Relaxed structures from a DFT study of interstitial H in amorphous In2O3

They can include metastable forms and reference structures, such as a clean host or a free molecule. Learned potentials proposed many of the starting structures, and made any amorphous part.

A periodic cell (HIn72O108, charge +1), relaxed in HSE06:
181
Lattice="13.4625 0 0 0 13.4625 0 0 0 13.4625" pbc="T T T"
O 9.266 4.729 0.095
O 11.809 6.851 0.142
O 7.226 7.197 0.273
O 12.435 9.56 0.28
In 4.958 3.259 0.372
In 4.938 10.425 0.613
In 7.029 13.411 0.56
O 1.072 7.277 0.684
O 2.828 10.679 0.74
In 5.28 6.764 0.784
In 12.389 0.009 0.875
O 5.39 1.19 0.89
O 8.329 1.594 1.129
O 11.035 1.645 1.098
O 12.172 4.283 1.119
In 8.554 10.457 1.131
In 10.873 8.315 1.221
O 0.248 11.877 1.161
O 6.684 4.114 1.288
O 2.947 0.174 1.56
In 8.127 5.838 1.562
O 3.393 6.364 1.599
O 3.237 3.318 1.686
O 0.175 1.987 1.817
In 12.957 6.084 1.808
In 2.652 8.445 1.77
O 5.795 12.016 1.778
O 8.446 12.381 1.797
In 9.698 0.445 2.436
O 9.577 7.179 2.395
In 12.791 10.196 2.352
In 2.031 11.818 2.373
O 4.646 9.252 2.496
O 10.55 10.038 2.571
In 2.028 1.818 2.749
In 7.803 2.913 2.66
In 11.857 2.867 2.722
O 6.255 6.432 2.731
In 4.735 0.197 2.761
O 12.559 7.967 2.83
O 1.319 9.789 2.832
O 7.731 9.767 2.929
O 11.501 12.981 2.881
In 2.945 4.889 3
O 1.012 5.72 3.161
O 9.771 2.234 3.53
O 8.4 4.839 3.49
In 6.25 8.329 3.529
O 1.297 13.416 3.623
O 11.973 4.784 3.708
In 7.029 11.68 3.684
O 3.607 11.8 3.782
O 6.465 0.229 3.873
O 2.708 7.973 4.044
In 9.438 8.543 4.04
O 6.36 2.996 4.075
O 3.623 1.287 4.287
O 1.941 3.415 4.336
In 0.643 7.844 4.261
In 10.146 5.353 4.433
O 12.808 11.175 4.379
In 10.698 11.482 4.402
In 6.398 5.048 4.477
O 4.289 5.114 4.547
O 12.46 2.012 4.56
In 3.839 9.806 4.565
O 8.819 12.38 4.6
In 12.963 13.432 4.593
In 0.266 4.562 4.885
O 7.705 7.817 4.959
O 5.86 10.652 5.172
In 2.786 13.043 5.236
O 10.534 7.129 5.254
O 5.047 8.102 5.331
In 6.583 1.526 5.501
O 10.161 9.844 5.518
In 10.722 1.918 5.736
O 1.185 6.332 5.713
In 3.465 6.681 5.662
In 3.27 2.949 5.91
O 11.212 13.149 5.858
O 13.198 8.703 6.044
O 10.311 4.022 6.079
O 2.397 10.288 6.057
O 8.631 1.662 6.269
In 0.305 10.728 6.266
O 0.948 12.774 6.257
O 6.901 4.505 6.506
In 6.761 8.795 6.529
In 8.71 12.913 6.616
In 11.132 8.458 6.715
O 5.038 2.206 6.797
O 13.145 4.095 6.762
O 6.67 13.353 6.943
O 3.913 12.805 7.038
O 3.785 4.767 7.137
O 1.969 1.867 7.151
In 5.718 11.491 7.211
In 8.638 3.768 7.317
O 7.661 10.597 7.384
In 0.682 7.236 7.55
O 2.959 7.501 7.489
O 11.637 1.707 7.696
In 11.512 4.962 7.682
O 4.983 9.655 7.872
O 12.079 6.97 8.009
In 2.917 9.615 7.966
In 0.179 2.538 8.101
In 5.512 3.924 8.054
O 12.691 11.17 8.062
In 11.728 13.085 8.123
In 2.035 13.333 8.082
O 6.964 7.638 8.211
O 9.574 5.478 8.259
O 9.727 12.406 8.275
In 5.193 0.623 8.382
O 10.122 8.804 8.534
O 1.106 8.901 8.716
O 1.14 5.67 8.874
In 3.138 5.884 8.863
O 0.231 0.39 8.955
In 9.049 10.516 9.002
O 9.069 2.77 9.057
O 2.204 11.389 9.1
O 12.215 3.872 9.338
O 5.967 2.213 9.365
In 8.185 6.46 9.384
O 6.907 4.746 9.511
O 5.595 12.231 9.491
O 3.419 0.628 9.582
In 5.77 8.625 9.616
In 0.221 10.363 9.809
O 4.12 4.283 9.874
In 11.221 7.621 9.876
In 10.855 2.468 10.046
O 1.166 2.88 10.025
O 4.293 7.088 10.146
O 11.366 0.471 10.341
In 3.133 2.525 10.444
O 7.474 9.772 10.415
In 7.569 2.776 10.457
In 3.688 11.941 10.498
In 0.339 4.812 10.554
O 4.382 9.879 10.698
O 9.89 11.205 10.82
O 6.807 7.146 10.945
O 12.238 9.085 10.929
In 0.008 0.207 10.96
In 5.523 5.448 11.049
O 12.391 6.289 11.091
O 9.581 6.925 11.055
In 6.577 11.42 11.328
O 13.139 11.65 11.401
In 3.172 8.38 11.506
In 9.762 13.162 11.542
O 9.136 1.806 11.556
O 1.802 6.789 11.554
O 1.402 9.508 11.701
O 2.208 12.806 11.862
O 11.349 3.465 12
O 6.607 3.705 12.095
In 7.966 8.388 12.159
In 11.317 10.579 12.222
O 7.741 12.903 12.158
O 3.819 2.209 12.333
In 10.811 5.528 12.348
In 13.456 7.894 12.366
O 4.864 12.126 12.415
O 1.049 4.317 12.523
O 13.341 1.045 12.755
H 7.167 4.025 12.828
O 4.48 5.271 12.886
In 1.244 11.197 12.862
In 3.687 0.311 13.098
O 9.603 9.287 13.236
O 6.897 10.142 13.198
O 10.882 12.444 13.196
In 9.754 2.719 13.325
In 2.362 5.732 13.254
In 13.213 2.985 13.37
O 4.14 8.393 13.411

A periodic cell (HIn72O108, charge +1), relaxed in r2SCAN:
181
Lattice="13.4625 0 0 0 13.4625 0 0 0 13.4625" pbc="T T T"
In 5.378 3.282 0.066
In 0.671 2.928 0.241
O 11.799 6.872 0.179
O 7.308 7.027 0.155
O 12.519 9.531 0.28
In 6.873 13.377 0.487
O 1.118 7.252 0.641
In 4.914 10.403 0.643
O 9.584 4.551 0.69
O 2.812 10.658 0.723
O 12.53 4.246 0.781
In 8.393 10.633 0.848
In 12.405 0.119 0.873
O 5.332 1.293 0.943
O 10.838 1.672 0.894
In 5.366 6.752 0.874
O 8.092 1.6 1.161
In 10.847 8.384 1.171
O 0.233 11.874 1.186
O 2.449 3.288 1.474
O 6.587 4.247 1.466
O 2.889 0.235 1.579
In 8.165 5.845 1.621
O 3.42 6.29 1.629
In 2.678 8.391 1.699
In 12.969 6.126 1.784
O 5.74 11.991 1.821
O 13.441 1.791 1.935
O 8.361 12.405 1.898
In 9.643 0.496 2.27
In 2.034 11.862 2.324
In 11.648 2.94 2.447
O 9.703 7.129 2.429
In 12.875 10.166 2.404
O 4.604 9.205 2.536
O 10.665 10.039 2.635
In 7.768 2.98 2.73
In 4.707 0.239 2.789
O 6.301 6.633 2.795
O 12.65 8.017 2.847
O 7.784 9.767 2.787
In 1.889 1.737 2.887
In 2.785 4.776 2.906
O 1.483 9.757 2.947
O 11.433 13.063 2.893
O 0.956 5.756 3.192
O 11.871 4.828 3.439
O 9.721 2.259 3.467
O 8.299 4.909 3.61
In 7.052 11.659 3.585
O 1.236 13.342 3.684
In 6.291 8.487 3.763
O 3.588 11.907 3.755
In 9.565 8.62 3.917
O 6.386 0.159 3.957
O 6.269 3.012 4.097
O 2.848 7.885 4.236
O 3.563 1.311 4.304
O 1.77 3.338 4.317
In 0.725 7.762 4.274
In 10.111 5.467 4.366
In 3.6 9.883 4.374
O 12.755 11.196 4.371
In 10.642 11.533 4.359
In 12.863 0.086 4.537
O 12.381 2.176 4.464
O 4.087 4.774 4.506
In 6.254 5.125 4.5
O 8.74 12.273 4.708
In 0.075 4.441 4.788
O 7.905 8.006 5.013
O 5.724 10.368 4.962
O 10.644 7.19 5.27
In 2.726 13.05 5.291
In 6.527 1.537 5.505
O 5.454 7.026 5.453
In 10.643 1.992 5.646
O 10.091 9.866 5.614
O 1.089 6.215 5.722
In 3.37 6.41 5.716
In 3.266 2.981 5.826
O 11.175 13.214 5.835
O 10.261 4.094 6.019
O 13.308 8.721 6.027
O 2.372 10.425 6.008
O 8.583 1.664 6.224
In 0.274 10.794 6.226
H 5.939 7.194 6.284
O 0.836 12.842 6.302
O 6.834 4.484 6.512
O 13.083 4.08 6.723
In 11.323 8.539 6.702
In 8.667 12.931 6.68
O 4.992 2.188 6.816
In 8.24 8.902 6.803
In 5.711 11.338 6.918
O 6.594 13.282 6.901
O 3.9 12.73 7.028
O 1.952 1.846 7.074
O 3.686 4.775 7.183
In 8.577 3.756 7.298
O 2.924 7.532 7.416
O 7.758 10.818 7.424
In 0.693 7.217 7.542
In 11.504 4.989 7.649
O 11.546 1.772 7.694
In 2.851 9.643 7.911
In 5.441 3.943 8.046
O 7.085 7.703 8.045
O 4.881 9.788 7.957
O 12.596 11.108 8.019
In 11.749 13.109 8.029
In 0.196 2.558 8.069
O 12.062 7.017 8.068
In 1.985 13.346 8.099
O 9.593 5.37 8.328
O 9.927 8.838 8.32
O 9.759 12.546 8.349
In 5.181 0.546 8.359
O 1.071 8.903 8.711
O 1.143 5.649 8.842
O 0.136 0.394 8.943
O 8.865 2.546 8.966
In 3.13 6.027 8.952
In 9.148 10.672 9.136
O 2.161 11.397 9.111
O 12.264 3.871 9.32
In 8.173 6.456 9.346
O 6.921 4.727 9.405
O 5.639 2.239 9.46
In 5.841 8.713 9.485
O 3.364 0.591 9.552
O 5.657 12.346 9.66
In 10.753 2.504 9.799
In 0.217 10.405 9.799
O 4.136 4.459 9.926
In 11.208 7.533 9.947
O 1.261 2.823 9.955
O 4.282 7.353 10.042
In 3.298 2.562 10.349
In 7.423 2.693 10.425
O 7.566 9.8 10.356
O 11.318 0.643 10.522
In 0.393 4.754 10.518
In 3.71 12.005 10.471
O 6.75 7.19 10.829
O 10.114 11.283 10.819
O 9.46 7.139 10.926
O 12.248 9.063 10.897
O 4.577 10.061 10.916
In 13.39 0.368 10.98
In 5.689 5.411 11.092
O 12.413 6.183 11.194
In 6.502 11.314 11.383
O 13.162 11.739 11.388
O 1.882 6.863 11.48
In 3.25 8.5 11.495
O 10.443 3.548 11.636
O 8.521 1.392 11.709
O 1.424 9.559 11.661
In 9.765 13.163 11.669
O 2.337 12.788 11.902
O 6.792 3.771 12.053
In 8.012 8.309 12.095
O 3.889 2.298 12.301
O 1.323 4.299 12.348
In 0.049 7.877 12.314
In 11.407 10.594 12.273
O 8.005 12.242 12.596
O 5.109 12.368 12.645
In 11.148 5.138 12.717
O 0.145 1.106 12.828
In 1.242 11.248 12.842
O 4.587 5.297 12.897
In 3.686 0.421 13.124
In 9.257 2.714 13.182
In 2.506 5.779 13.158
O 9.614 9.355 13.203
O 6.745 9.894 13.154
O 10.954 12.437 13.283
O 4.117 8.328 13.449

A periodic cell (HIn72O108, charge +1), relaxed in r2SCAN:
181
Lattice="13.4625 0 0 0 13.4625 0 0 0 13.4625" pbc="T T T"
O 7.291 6.913 0.05
O 4.129 8.31 0.001
In 5.389 3.248 0.121
In 0.685 2.915 0.231
O 11.8 6.845 0.155
O 12.524 9.513 0.277
In 6.862 13.36 0.51
O 1.131 7.234 0.621
O 9.595 4.526 0.693
In 4.92 10.396 0.656
O 2.821 10.646 0.725
O 12.534 4.222 0.762
In 8.422 10.625 0.844
In 12.409 0.109 0.873
O 10.829 1.654 0.875
In 5.371 6.738 0.87
O 5.322 1.293 1.002
O 8.082 1.587 1.166
In 10.858 8.365 1.153
O 0.237 11.866 1.189
O 2.466 3.257 1.458
O 6.605 4.234 1.489
O 2.885 0.215 1.591
In 8.174 5.832 1.601
O 3.429 6.259 1.617
In 2.68 8.361 1.729
In 12.978 6.106 1.754
O 13.443 1.785 1.924
O 5.739 11.97 1.859
O 8.365 12.392 1.912
In 9.65 0.484 2.26
In 2.034 11.844 2.337
In 11.643 2.925 2.425
O 9.688 7.129 2.394
In 12.867 10.163 2.408
O 4.593 9.203 2.554
O 10.666 10.032 2.628
In 7.787 2.97 2.746
In 4.702 0.208 2.816
O 6.328 6.643 2.766
O 12.642 7.997 2.812
O 7.797 9.753 2.783
In 1.888 1.724 2.885
In 2.784 4.748 2.892
O 1.47 9.756 2.946
O 11.438 13.051 2.896
O 0.951 5.717 3.159
O 11.865 4.807 3.422
O 9.733 2.247 3.462
O 8.305 4.911 3.609
In 7.069 11.647 3.588
O 1.233 13.342 3.691
In 6.285 8.491 3.75
O 3.566 11.895 3.791
In 9.549 8.607 3.893
O 6.373 0.133 3.999
O 6.299 3.019 4.125
O 2.817 7.852 4.17
O 3.574 1.317 4.304
O 1.782 3.328 4.313
In 0.693 7.728 4.251
In 10.119 5.446 4.367
In 3.575 9.863 4.403
O 12.758 11.181 4.397
In 10.646 11.518 4.365
O 12.394 2.166 4.459
O 4.102 4.753 4.489
In 6.272 5.134 4.501
In 12.863 0.059 4.551
O 8.747 12.268 4.721
In 0.06 4.394 4.774
O 5.732 10.364 4.95
O 7.891 7.993 5.005
O 10.64 7.187 5.229
In 2.71 13.085 5.304
O 5.427 7.027 5.417
In 6.534 1.532 5.518
In 10.66 1.985 5.647
O 10.067 9.848 5.603
O 1.046 6.178 5.681
In 3.34 6.373 5.666
In 3.284 2.976 5.831
O 11.17 13.214 5.839
O 10.276 4.086 6.025
O 13.272 8.695 5.99
O 2.402 10.358 6.072
O 8.596 1.673 6.216
H 5.905 7.206 6.249
In 0.311 10.744 6.261
O 0.841 12.803 6.318
O 6.859 4.547 6.539
O 13.097 4.061 6.728
In 11.297 8.512 6.686
In 8.682 12.94 6.688
O 5.023 2.223 6.839
In 8.222 8.937 6.772
In 5.706 11.393 6.852
O 6.612 13.316 6.938
O 1.961 1.796 7.021
O 3.914 12.769 7.02
O 3.684 4.777 7.193
In 8.589 3.744 7.301
O 2.863 7.505 7.308
O 7.754 10.843 7.421
In 0.667 7.205 7.496
O 11.56 1.766 7.696
In 11.518 4.959 7.668
O 7.062 7.736 8.022
In 2.905 9.536 8
O 4.907 9.906 7.961
O 12.603 11.124 8.032
In 11.763 13.109 8.033
In 0.24 2.549 8.064
In 5.455 4.001 8.054
O 12.039 6.999 8.058
In 1.993 13.312 8.111
O 9.601 5.354 8.342
O 9.909 8.833 8.306
In 5.172 0.572 8.373
O 9.769 12.548 8.357
O 1.012 8.924 8.626
O 1.156 5.701 8.841
O 8.872 2.497 8.949
O 0.161 0.421 8.959
In 3.139 6.111 8.96
In 9.15 10.672 9.128
O 2.179 11.375 9.14
O 12.294 3.838 9.336
In 8.139 6.474 9.29
O 6.986 4.687 9.44
O 5.585 2.292 9.495
In 5.85 8.804 9.455
O 3.355 0.611 9.555
O 3.986 7.855 9.711
O 5.68 12.432 9.728
In 10.764 2.48 9.795
In 0.219 10.387 9.795
O 1.378 2.916 9.876
In 11.18 7.516 9.941
O 4.21 4.608 9.96
In 3.381 2.618 10.337
In 7.437 2.619 10.41
O 7.56 9.814 10.367
O 11.324 0.616 10.517
In 0.426 4.765 10.497
In 3.719 12.038 10.472
O 6.592 7.204 10.777
O 10.121 11.26 10.816
O 9.383 7.163 10.874
O 12.243 9.034 10.89
In 13.383 0.322 10.99
O 4.617 10.167 11.049
In 5.848 5.303 11.193
O 12.413 6.17 11.176
In 6.507 11.345 11.416
O 13.167 11.711 11.393
O 1.963 6.857 11.466
In 3.264 8.568 11.527
O 10.408 3.535 11.618
O 8.528 1.342 11.697
O 1.408 9.547 11.664
In 9.78 13.133 11.678
O 2.352 12.784 11.927
O 6.884 3.658 12.117
In 7.954 8.304 12.069
O 3.93 2.304 12.298
O 1.323 4.3 12.344
In 0.061 7.854 12.299
In 11.407 10.56 12.269
O 8.033 12.215 12.632
In 11.166 5.092 12.711
O 5.173 12.437 12.718
O 0.146 1.098 12.818
O 4.628 5.248 12.913
In 1.249 11.238 12.851
In 3.689 0.435 13.143
In 2.537 5.765 13.141
In 9.203 2.712 13.163
O 9.608 9.322 13.188
O 6.754 9.87 13.184
O 10.97 12.407 13.286

A periodic cell (HIn72O108, charge +1), relaxed in HSE06:
181
Lattice="13.4625 0 0 0 13.4625 0 0 0 13.4625" pbc="T T T"
In 5.403 3.27 0.05
O 4.114 8.324 -0.001
O 7.292 7.016 0.127
In 0.653 2.921 0.249
O 11.812 6.858 0.208
O 12.483 9.517 0.28
In 6.87 13.366 0.509
O 9.566 4.55 0.634
O 1.119 7.253 0.66
In 4.916 10.416 0.666
O 2.832 10.677 0.726
O 12.543 4.242 0.846
In 8.363 10.627 0.841
In 12.415 0.102 0.873
O 10.864 1.658 0.93
In 5.359 6.739 0.856
O 5.346 1.303 0.964
O 8.116 1.588 1.143
In 10.817 8.388 1.128
O 0.242 11.853 1.169
O 6.608 4.234 1.442
O 2.411 3.279 1.49
O 2.905 0.231 1.584
In 8.168 5.843 1.588
O 3.416 6.268 1.616
In 2.685 8.379 1.697
In 12.983 6.141 1.812
O 13.448 1.762 1.929
O 5.747 11.989 1.855
O 8.372 12.399 1.892
In 9.649 0.489 2.276
In 2.03 11.863 2.319
O 9.677 7.155 2.37
In 12.878 10.133 2.402
In 11.681 2.9 2.499
O 4.595 9.201 2.542
O 10.682 10.001 2.642
In 7.789 2.984 2.698
In 4.707 0.23 2.801
O 6.297 6.627 2.769
O 7.765 9.777 2.768
In 1.883 1.728 2.892
In 2.773 4.766 2.901
O 12.682 8.006 2.883
O 1.491 9.754 2.918
O 11.421 13.029 2.886
O 0.963 5.753 3.212
O 9.713 2.251 3.456
O 11.882 4.79 3.486
O 8.312 4.918 3.58
In 7.062 11.656 3.586
In 6.293 8.483 3.729
O 1.226 13.336 3.676
O 3.562 11.901 3.762
In 9.57 8.579 3.899
O 6.359 0.132 3.995
O 6.317 3 4.084
O 2.847 7.887 4.241
O 3.545 1.305 4.294
O 1.763 3.334 4.327
In 0.742 7.769 4.297
In 10.113 5.389 4.394
In 3.59 9.884 4.366
O 12.756 11.177 4.375
In 10.644 11.498 4.357
In 12.854 0.044 4.527
O 12.355 2.112 4.472
O 4.082 4.77 4.489
In 6.253 5.102 4.474
O 8.745 12.234 4.721
In 0.103 4.472 4.815
O 7.89 8.053 4.995
O 5.705 10.363 4.952
O 10.603 7.14 5.25
In 2.717 13.055 5.284
O 5.47 6.99 5.428
In 6.547 1.537 5.505
O 10.106 9.821 5.58
In 10.65 1.952 5.681
O 1.093 6.229 5.738
In 3.384 6.407 5.705
In 3.261 2.966 5.825
O 11.189 13.186 5.837
O 10.261 4.049 6.045
O 13.282 8.714 6.04
O 2.354 10.383 6.002
O 8.591 1.627 6.239
H 5.959 7.169 6.248
In 0.268 10.785 6.237
O 0.857 12.823 6.298
O 6.848 4.454 6.492
O 13.075 4.085 6.73
In 11.297 8.476 6.675
In 8.652 12.905 6.682
O 4.995 2.188 6.788
In 8.236 8.924 6.783
In 5.7 11.342 6.874
O 6.587 13.275 6.914
O 3.893 12.733 7.014
O 1.938 1.844 7.059
O 3.703 4.774 7.172
In 8.581 3.769 7.313
O 2.931 7.53 7.392
O 7.741 10.82 7.417
In 0.696 7.231 7.551
O 11.569 1.753 7.7
In 11.5 4.977 7.669
In 2.86 9.636 7.896
In 5.454 3.937 8.024
O 7.079 7.742 8.036
O 4.872 9.852 7.986
O 12.641 11.148 8.04
In 11.75 13.106 8.033
In 0.207 2.563 8.071
O 12.058 7.008 8.079
In 1.973 13.354 8.094
In 5.171 0.543 8.348
O 9.585 5.408 8.288
O 9.915 8.856 8.273
O 9.765 12.509 8.325
O 1.082 8.924 8.687
O 1.165 5.716 8.879
In 3.157 6.035 8.928
O 0.148 0.422 8.971
O 8.908 2.6 8.986
In 9.138 10.655 9.132
O 2.165 11.406 9.101
O 12.269 3.866 9.321
In 8.155 6.48 9.309
O 5.677 2.239 9.413
O 6.933 4.734 9.377
O 3.36 0.621 9.524
In 5.83 8.735 9.476
O 5.642 12.404 9.722
In 10.777 2.495 9.825
In 0.238 10.4 9.797
O 1.312 2.91 9.905
O 4.159 4.474 9.912
O 4.229 7.439 9.991
In 11.223 7.523 9.965
In 3.309 2.575 10.347
In 7.434 2.673 10.407
O 7.536 9.819 10.359
In 3.7 12.012 10.44
O 11.293 0.607 10.487
In 0.4 4.771 10.513
O 6.716 7.183 10.807
O 10.106 11.261 10.815
O 9.428 7.204 10.856
O 12.267 9.052 10.897
O 4.567 10.096 10.946
In 13.326 0.33 10.991
In 5.715 5.38 11.086
O 12.411 6.179 11.214
In 6.477 11.327 11.401
O 13.189 11.719 11.387
O 1.89 6.884 11.524
In 3.257 8.515 11.51
O 8.586 1.417 11.677
O 10.579 3.492 11.689
O 1.429 9.562 11.679
In 9.749 13.137 11.656
O 2.393 12.776 11.914
O 6.77 3.746 12.01
In 7.98 8.31 12.074
O 3.914 2.282 12.289
In 0.063 7.879 12.333
In 11.418 10.593 12.257
O 1.28 4.316 12.372
O 7.997 12.257 12.593
O 5.159 12.391 12.717
O 0.126 1.109 12.809
In 11.206 5.103 12.771
In 1.282 11.258 12.837
O 4.592 5.286 12.883
In 3.717 0.418 13.137
In 9.331 2.677 13.186
In 2.506 5.772 13.159
O 9.58 9.362 13.19
O 6.726 9.901 13.159
O 10.992 12.45 13.231

A periodic cell (HIn72O108, charge -1), relaxed in r2SCAN:
181
Lattice="13.4625 0 0 0 13.4625 0 0 0 13.4625" pbc="T T T"
In 5.359 3.221 0.036
O 11.69 6.836 0.213
O 7.275 6.99 0.187
In 0.691 2.895 0.266
O 12.427 9.508 0.309
O 3.094 11.308 0.432
O 9.542 4.628 0.567
In 4.926 10.352 0.641
In 7.083 13.427 0.577
O 1.066 7.106 0.689
In 12.415 0.093 0.831
O 5.435 1.191 0.844
In 5.316 6.743 0.78
O 12.613 4.155 0.909
In 8.364 10.634 0.867
O 10.922 1.644 1.014
O 0.273 11.916 1.114
O 8.259 1.597 1.242
In 10.796 8.36 1.279
O 2.483 3.363 1.495
O 6.606 4.126 1.451
O 2.989 0.33 1.597
In 8.132 5.785 1.624
O 3.438 6.255 1.63
O 5.822 11.998 1.733
In 12.908 6.035 1.78
In 2.628 8.225 1.857
O 0.084 1.713 1.967
O 8.458 12.384 1.968
In 2.128 11.882 2.248
In 12.902 10.17 2.344
In 9.723 0.458 2.447
In 11.785 2.909 2.513
O 9.609 7.133 2.549
O 4.594 9.201 2.503
O 1.517 9.866 2.499
O 6.254 6.486 2.748
O 10.69 10.018 2.696
In 4.785 0.2 2.761
In 7.797 2.917 2.756
O 12.648 7.979 2.821
O 7.809 9.78 2.839
In 1.996 1.753 2.889
O 11.549 13.026 2.905
In 2.795 4.813 2.968
O 0.911 5.693 3.243
O 11.856 4.825 3.501
In 6.324 8.399 3.509
O 9.803 2.254 3.552
O 8.32 4.839 3.597
O 1.343 13.326 3.647
In 7.137 11.679 3.656
O 3.663 11.777 3.735
O 6.508 0.221 3.871
O 6.25 2.979 4.077
O 2.575 7.964 4.089
In 9.515 8.656 4.092
O 3.645 1.282 4.309
O 12.915 11.151 4.338
O 1.877 3.356 4.356
In 10.099 5.51 4.371
In 0.517 7.636 4.38
In 10.787 11.514 4.391
In 12.99 0.077 4.529
O 12.493 2.193 4.508
O 4.168 5.002 4.517
In 6.301 5.053 4.453
In 3.822 9.761 4.554
O 8.888 12.39 4.653
In 0.104 4.387 4.816
O 7.776 7.899 4.973
O 5.903 10.598 5.116
In 2.807 12.968 5.218
O 10.683 7.198 5.31
O 5.039 8.017 5.266
In 6.572 1.539 5.501
O 10.22 9.941 5.622
In 10.692 1.998 5.662
In 3.423 6.63 5.684
O 1.158 6.199 5.803
O 11.319 13.233 5.81
In 3.273 3.014 5.897
O 10.266 4.114 6.023
O 13.264 8.685 6.128
O 2.48 10.33 6.115
O 8.622 1.685 6.239
In 0.377 10.734 6.225
O 0.925 12.813 6.246
O 6.858 4.534 6.468
In 6.746 8.832 6.511
O 13.062 4.087 6.731
In 8.662 12.862 6.66
O 5.01 2.247 6.78
In 11.188 8.557 6.819
O 6.639 13.383 6.9
O 3.89 12.843 6.996
O 1.927 1.943 7.132
O 3.787 4.836 7.134
In 5.678 11.513 7.152
In 8.591 3.768 7.302
O 7.691 10.707 7.36
O 2.952 7.523 7.516
In 11.487 5.042 7.631
In 0.718 7.228 7.626
O 11.541 1.765 7.697
O 5.037 9.617 7.759
O 12.645 11.054 7.974
In 11.772 13.063 8
In 1.997 13.402 8.047
In 0.134 2.566 8.083
In 5.499 3.946 8.064
O 12.103 7.009 8.094
In 2.965 9.633 8.113
O 6.993 7.694 8.195
O 9.831 12.376 8.226
In 5.14 0.678 8.329
O 9.577 5.408 8.324
O 10.047 8.734 8.599
O 0.125 0.361 8.868
O 1.154 5.555 8.866
In 3.15 5.901 8.917
O 1.163 8.844 8.896
O 8.928 2.607 8.993
In 9.052 10.528 9.018
O 2.103 11.461 9.043
O 5.926 2.233 9.342
O 12.233 3.928 9.302
O 5.453 12.209 9.262
O 6.925 4.793 9.403
In 8.205 6.507 9.367
O 3.369 0.696 9.527
In 5.767 8.668 9.612
In 10.804 2.497 9.804
In 0.187 10.41 9.782
O 4.086 4.268 9.892
In 11.219 7.599 9.963
O 1.024 2.665 10.076
H 8.011 12.87 10.111
O 4.318 7.077 10.197
O 4.054 9.834 10.328
O 7.413 9.862 10.421
In 3.657 12.006 10.424
O 11.33 0.607 10.46
In 3.052 2.548 10.524
In 7.539 2.718 10.496
In 0.32 4.77 10.574
O 10.044 11.157 10.767
In 0.005 0.416 10.929
O 6.812 7.194 10.895
In 5.624 5.411 11.043
O 12.272 9.076 10.952
In 6.794 11.817 10.991
O 9.551 6.949 11.122
O 12.371 6.224 11.196
O 13.146 11.759 11.333
O 1.736 6.781 11.523
In 3.083 8.381 11.463
In 9.723 13.094 11.526
O 10.465 3.584 11.612
O 8.575 1.405 11.843
O 2.217 12.944 11.754
O 1.365 9.524 11.856
O 6.691 3.797 12.002
O 5.061 12.31 12.092
In 7.946 8.373 12.173
O 1.428 4.153 12.272
In 11.374 10.592 12.257
O 3.855 2.173 12.364
In 10.691 5.489 12.405
In 13.43 7.885 12.43
O 8.033 12.182 12.72
O 0.046 1.152 12.797
In 1.254 11.345 12.779
O 4.532 5.262 12.88
In 3.751 0.208 13.106
In 2.448 5.697 13.185
O 10.945 12.456 13.198
In 9.502 2.67 13.251
O 9.585 9.316 13.251
O 6.732 9.771 13.308
O 3.985 8.356 13.439
